Relaxed crystal structures

Ca2V2O7 (P-1), relaxed in r2SCAN+rVV10:
{"group": "P-1", "cell": {"a": 6.628, "b": 6.878, "c": 6.966, "alpha": 86.32, "beta": 63.93, "gamma": 83.48}, "sites": [["Ca", "2i", 0.2299, 0.4362, 0.234], ["Ca", "2i", 0.2424, 0.8414, 0.8301], ["V", "2i", 0.225, 0.9447, 0.345], ["V", "2i", 0.306, 0.3345, 0.7299], ["O", "2i", 0.0329, 0.8993, 0.6314], ["O", "2i", 0.142, 0.1837, 0.9235], ["O", "2i", 0.1591, 0.4462, 0.5995], ["O", "2i", 0.2485, 0.7789, 0.1738], ["O", "2i", 0.3712, 0.5087, 0.8556], ["O", "2i", 0.3949, 0.1232, 0.2304], ["O", "2i", 0.4497, 0.8019, 0.4404]]}

Ca3PdSnO6 (C2/c), relaxed in r2SCAN+rVV10:
{"group": "C2/c", "cell": {"a": 9.116, "b": 9.58, "c": 6.629, "beta": 90.76}, "sites": [["Ca", "8f", 0.3143, 0.0816, 0.6127], ["Ca", "4e", 0, 0.0842, 0.25], ["Pd", "4e", 0.5, 0.1776, 0.25], ["Sn", "4c", 0.25, 0.25, 0], ["O", "8f", 0.2214, 0.3112, 0.7031], ["O", "8f", 0.3479, 0.4386, 0.0587], ["O", "8f", 0.0469, 0.3354, 0.0524]]}

Ca2As2O7 (C2), relaxed in r2SCAN+rVV10:
{"group": "C2", "cell": {"a": 7.044, "b": 9.276, "c": 4.887, "beta": 101.41}, "sites": [["Ca", "2b", 0, 0.31, 0.5], ["Ca", "2b", 0, 0.6983, 0.5], ["As", "4c", 0.2257, 0.0089, 0.9104], ["O", "2a", 0, 0.0353, 0], ["O", "4c", 0.3806, 1.0034, 0.2157], ["O", "4c", 0.2418, 0.1579, 0.7239], ["O", "4c", 0.2267, 0.8579, 0.7252]]}

Ca2As2O7 (C2), relaxed in r2SCAN:
{"group": "C2", "cell": {"a": 7.062, "b": 9.329, "c": 4.906, "beta": 101.56}, "sites": [["Ca", "2b", 0, 0.31, 0.5], ["Ca", "2b", 0, 0.6963, 0.5], ["As", "4c", 0.2248, 0.0076, 0.9092], ["O", "2a", 0, 0.0327, 0], ["O", "4c", 0.38, 0.0024, 0.2137], ["O", "4c", 0.2403, 0.1556, 0.7227], ["O", "4c", 0.2259, 0.8574, 0.7245]]}

KCa2PdSbO6 (C2/c), relaxed in r2SCAN+rVV10:
{"group": "C2/c", "cell": {"a": 9.433, "b": 9.81, "c": 6.687, "beta": 90.16}, "sites": [["Ca", "8f", 0.3201, 0.0881, 0.6082], ["K", "4e", 0, 0.0754, 0.25], ["Pd", "4e", 0.5, 0.1886, 0.25], ["Sb", "4c", 0.25, 0.25, 0], ["O", "8f", 0.2142, 0.3029, 0.7097], ["O", "8f", 0.3071, 0.433, 0.0702], ["O", "8f", 0.0478, 0.3168, 0.0454]]}

CsCa2PdSbO6 (C2/c), relaxed in r2SCAN+rVV10:
{"group": "C2/c", "cell": {"a": 9.793, "b": 10.125, "c": 6.758, "beta": 90.15}, "sites": [["Ca", "8f", 0.331, 0.1016, 0.603], ["Cs", "4e", 0, 0.0469, 0.25], ["Pd", "4e", 0.5, 0.2042, 0.25], ["Sb", "4c", 0.25, 0.25, 0], ["O", "8f", 0.2066, 0.2894, 0.709], ["O", "8f", 0.271, 0.4353, 0.0659], ["O", "8f", 0.046, 0.2907, 0.041]]}

Ca4Bi4WO13 (P4/m), relaxed in r2SCAN+rVV10:
{"group": "P4/m", "cell": {"a": 10.001, "c": 4.065}, "sites": [["W", "1a", 0, 0, 0], ["O", "1b", 0, 0, 0.5], ["O", "4j", 0.1461, 0.8835, 0], ["Ca", "4k", 0.2435, 0.099, 0.5], ["O", "4j", 0.3847, 0.0718, 0], ["Bi", "4j", 0.3985, 0.8584, 0], ["O", "4k", 0.3147, 0.8745, 0.5]]}

Ca4Bi4UO13 (P4/m), relaxed in r2SCAN+rVV10:
{"group": "P4/m", "cell": {"a": 10.116, "c": 4.233}, "sites": [["U", "1a", 0, 0, 0], ["O", "1b", 0, 0, 0.5], ["O", "4j", 0.1464, 0.8658, 0], ["Ca", "4k", 0.2531, 0.1123, 0.5], ["O", "4j", 0.3891, 0.0784, 0], ["Bi", "4j", 0.3897, 0.8688, 0], ["O", "4k", 0.3156, 0.8892, 0.5]]}

Ca4WSb4O13 (P4/m), relaxed in r2SCAN+rVV10:
{"group": "P4/m", "cell": {"a": 9.678, "c": 4}, "sites": [["W", "1a", 0, 0, 0], ["O", "1b", 0, 0, 0.5], ["O", "4j", 0.1557, 0.8849, 0], ["Ca", "4k", 0.2539, 0.1159, 0.5], ["O", "4j", 0.3905, 0.0734, 0], ["Sb", "4j", 0.4007, 0.8605, 0], ["O", "4k", 0.3354, 0.8889, 0.5]]}
